Relaxed point defects in CaSiO3 (C2/c)

Each is one defect in a periodic cell, named by the atoms that it adds and removes. Nearby atoms may have rearranged, and its site needn't be the most stable one. Unless it was free, the lattice is the bulk crystal's, which may come from another functional.

One O vacancy (Ca18O53Si18, charge +2), loosely relaxed in r2SCAN:
89
Lattice="-3.8098 0 9.7982 11.8064 0 -0.0019 5.9032 10.2691 -0.001" pbc="T T T"
Ca 6.936 1.753 0.008
Ca 4.872 5.067 0.014
Ca 10.801 8.502 0.014
Ca 6.925 8.613 0.03
Ca 14.738 8.587 0.026
O 12.937 2.827 0.786
O 7.053 6.14 0.933
O 4.864 3.017 1.023
O 12.922 9.653 0.955
O 8.843 2.628 1.12
O 14.519 6.149 1.094
O 11.001 6.393 1.075
O 8.677 9.63 1.094
O 16.729 9.922 1.079
Si 12.201 3.241 2.062
O 4.915 5.861 2.422
Si 6.459 6.484 2.373
O 6.266 8.139 2.408
O 15.413 8.17 2.446
Si 12.37 9.972 2.416
O 3.546 1.376 2.537
O 6.242 1.356 2.453
Si 4.909 2.354 2.465
Si 9.366 3.05 2.548
O 9.667 4.681 2.493
Si 10.928 5.769 2.52
Si 3.383 6.521 2.489
Si 4.944 9.155 2.466
O 10.832 9.334 2.467
Si 9.294 9.973 2.52
O 10.996 2.389 2.635
O 12.307 4.697 2.662
O 7.111 6.108 3.773
O 13.019 9.602 3.82
O 4.947 3.059 3.889
O 10.937 6.487 3.919
O 4.989 9.823 3.907
O 8.788 2.717 3.981
O 2.824 6.21 3.956
O 8.75 9.628 3.982
Ca 6.966 8.443 4.84
Ca 6.942 1.706 4.896
Ca 5.024 5.112 4.881
Ca 8.827 5.163 4.924
Ca 10.956 8.549 4.886
Ca 14.783 8.592 4.909
Ca -1.053 1.509 5.01
Ca 3.157 1.751 5.023
Ca 12.793 5.387 5.082
O 11.075 3.981 5.779
O 5.132 7.47 5.84
O 5.148 0.689 5.855
O 0.934 0.955 5.939
O 2.857 3.817 5.902
O 8.852 7.181 5.905
O 8.904 0.358 5.959
O 6.763 4.11 5.99
O 12.705 7.575 6.057
O 10.251 8.927 7.212
O 7.586 9.029 7.175
Si 4.575 0.289 7.295
Si 1.516 0.408 7.318
O 3.078 0.995 7.348
Si 10.51 3.71 7.253
O 8.972 4.368 7.284
Si 3.005 4.497 7.34
O 4.35 5.478 7.285
Si 4.602 7.129 7.307
Si 8.882 7.99 7.265
Si 8.918 1.07 7.38
O -1.55 2.064 7.363
O 7.598 2.083 7.362
Si 7.426 3.74 7.384
O 1.718 5.559 7.437
O 3.091 7.826 7.42
Si 1.546 7.218 7.476
O -0.663 4.136 8.645
O 5.202 0.576 8.72
O 5.305 7.424 8.707
O 8.883 7.371 8.73
O -2.876 0.374 8.802
O 0.964 0.647 8.8
O 3.098 3.767 8.75
O 6.917 4.086 8.863
O 0.962 7.556 8.917
Ca 9.079 5.336 9.573
Ca 6.921 1.537 9.685
Ca -0.793 1.676 9.748
Ca 5.064 5.143 9.737

One O vacancy (Ca18O53Si18), loosely relaxed in r2SCAN:
89
Lattice="-3.8098 0 9.7982 11.8064 0 -0.0019 5.9032 10.2691 -0.001" pbc="T T T"
Ca 10.776 8.517 0.031
Ca 2.996 1.723 0.115
O 12.92 2.797 0.924
O 7.015 6.137 0.914
O 8.684 2.748 1.048
O 12.941 9.61 0.971
O 16.79 9.916 0.991
O 4.926 3.048 1.083
O 14.583 6.08 1.054
O 10.831 6.499 1.064
O 8.721 9.554 1.145
O 6.298 1.334 2.449
O 10.834 2.468 2.441
Si 12.373 3.113 2.385
O 9.511 4.767 2.438
O 12.165 4.759 2.446
Si 6.471 6.498 2.366
O 6.288 8.151 2.369
O 15.435 8.157 2.351
Si 4.965 9.151 2.387
Si 12.417 9.956 2.44
O 3.649 1.321 2.515
Si 4.976 2.334 2.497
Si 9.298 3.12 2.466
Si 10.84 5.765 2.469
O 4.936 5.862 2.457
Si 3.4 6.506 2.461
O 10.886 9.3 2.546
Si 9.347 9.938 2.552
O 1.231 2.713 3.771
O 7.125 6.161 3.781
O 13.105 9.621 3.831
O 4.977 9.824 3.827
O 8.706 2.794 3.906
O 5.004 3.032 3.92
O 2.817 6.212 3.919
O 10.86 6.426 3.915
O 8.752 9.62 3.999
Ca -0.862 1.631 4.774
Ca 6.968 1.726 4.941
Ca 2.96 1.782 4.929
Ca 5.01 5.091 4.881
Ca 12.821 5.101 4.922
Ca 8.852 5.165 4.921
Ca 6.953 8.493 4.874
Ca 10.922 8.483 4.917
Ca 14.85 8.702 4.937
O 5.141 0.646 5.845
O 11.007 3.846 5.83
O 5.12 7.493 5.841
O 9.113 0.541 5.933
O 2.986 3.839 5.91
O 8.866 7.213 5.933
O 6.773 4.143 6.007
O 12.666 7.55 6.002
O 0.786 0.753 6.054
Si 4.559 0.315 7.294
O 3.028 0.969 7.325
Si 9.152 1.336 7.329
Si 10.387 3.469 7.274
Si 3.023 4.519 7.345
O 4.349 5.526 7.346
Si 4.568 7.174 7.307
Si 8.908 7.939 7.344
O 10.244 8.934 7.312
O 7.591 8.956 7.348
Si 1.484 0.337 7.414
O 7.629 2.106 7.384
Si 7.423 3.766 7.407
O 8.965 4.404 7.374
O 1.699 5.531 7.379
Si 1.504 7.185 7.405
O 3.039 7.84 7.358
O -0.646 3.782 8.649
O -2.546 0.537 8.72
O 5.2 0.672 8.704
O 3.051 3.781 8.746
O 5.224 7.553 8.702
O 8.951 7.25 8.773
O 0.976 0.649 8.897
O 6.85 4.099 8.863
O 0.937 7.52 8.856
Ca 3.159 8.718 9.745
Ca 6.959 1.688 9.773
Ca 3.103 1.766 9.793
Ca 1.011 5.015 9.764
Ca 5.022 5.133 9.794
Ca 8.968 5.195 9.776
Ca 10.922 8.558 9.77

One O vacancy (Ca18O53Si18, charge +1, atomic moments summing to 0.5 μB), relaxed in r2SCAN:
89
Lattice="-3.8098 0 9.7982 11.8064 0 -0.0019 5.9032 10.2691 -0.001" pbc="T T T"
Ca 6.959 1.766 0.011
Ca 4.859 5.069 0.01
Ca 10.801 8.474 0.013
Ca 6.913 8.627 0.016
Ca 14.746 8.591 0.007
O 12.876 2.85 0.806
O 7.04 6.155 0.931
O 12.934 9.653 0.944
O 4.874 3.031 1.027
O 8.823 2.656 1.12
O 14.53 6.152 1.091
O 10.967 6.39 1.068
O 8.67 9.592 1.093
O 16.736 9.928 1.068
Si 12.458 3.087 2.323
O 6.251 1.349 2.447
O 4.919 5.869 2.429
Si 6.46 6.498 2.376
O 6.266 8.151 2.406
O 15.416 8.179 2.432
Si 12.376 9.966 2.406
O 3.578 1.344 2.502
Si 4.916 2.344 2.455
Si 9.414 3.056 2.54
O 9.622 4.705 2.501
Si 10.942 5.719 2.504
Si 3.387 6.53 2.485
Si 4.946 9.168 2.459
O 10.843 9.317 2.451
Si 9.304 9.952 2.504
O 10.978 2.411 2.626
O 12.278 4.693 2.641
O 7.109 6.134 3.781
O 13.024 9.59 3.808
O 4.937 3.05 3.879
O 10.928 6.484 3.895
O 4.981 9.82 3.908
O 8.785 2.724 3.967
O 2.843 6.231 3.96
O 8.759 9.614 3.968
Ca 6.937 1.731 4.89
Ca 5.013 5.101 4.876
Ca 8.851 5.168 4.892
Ca 6.974 8.447 4.854
Ca 10.941 8.532 4.879
Ca 14.788 8.602 4.905
Ca -1.04 1.538 4.972
Ca 3.084 1.75 4.98
Ca 12.787 5.369 5.022
O 5.124 0.688 5.841
O 11.07 4.013 5.792
O 5.14 7.47 5.844
O 2.874 3.808 5.902
O 6.771 4.097 5.947
O 8.868 7.196 5.908
O 8.901 0.363 5.95
O 0.924 0.913 5.958
O 12.696 7.572 6.04
O 10.256 8.935 7.248
O 7.596 9.013 7.221
Si 4.582 0.307 7.299
Si 1.511 0.396 7.348
O -1.556 2.079 7.342
Si 10.495 3.726 7.258
O 8.959 4.382 7.285
Si 3.002 4.495 7.337
O 4.344 5.478 7.279
Si 4.597 7.124 7.306
Si 8.898 7.974 7.29
O 3.071 0.992 7.368
Si 8.915 1.083 7.368
O 7.599 2.095 7.357
Si 7.415 3.751 7.358
O 1.711 5.552 7.417
O 3.083 7.819 7.402
Si 1.539 7.208 7.453
O 5.242 0.617 8.707
O -0.672 4.126 8.656
O 8.903 7.319 8.738
O 5.288 7.427 8.707
O -2.86 0.385 8.789
O 0.941 0.653 8.818
O 3.077 3.776 8.752
O 6.862 4.114 8.807
O 0.963 7.548 8.898
Ca 9.018 5.249 9.684
Ca 6.964 1.636 9.769
Ca -0.846 1.715 9.762
Ca 5.071 5.136 9.786
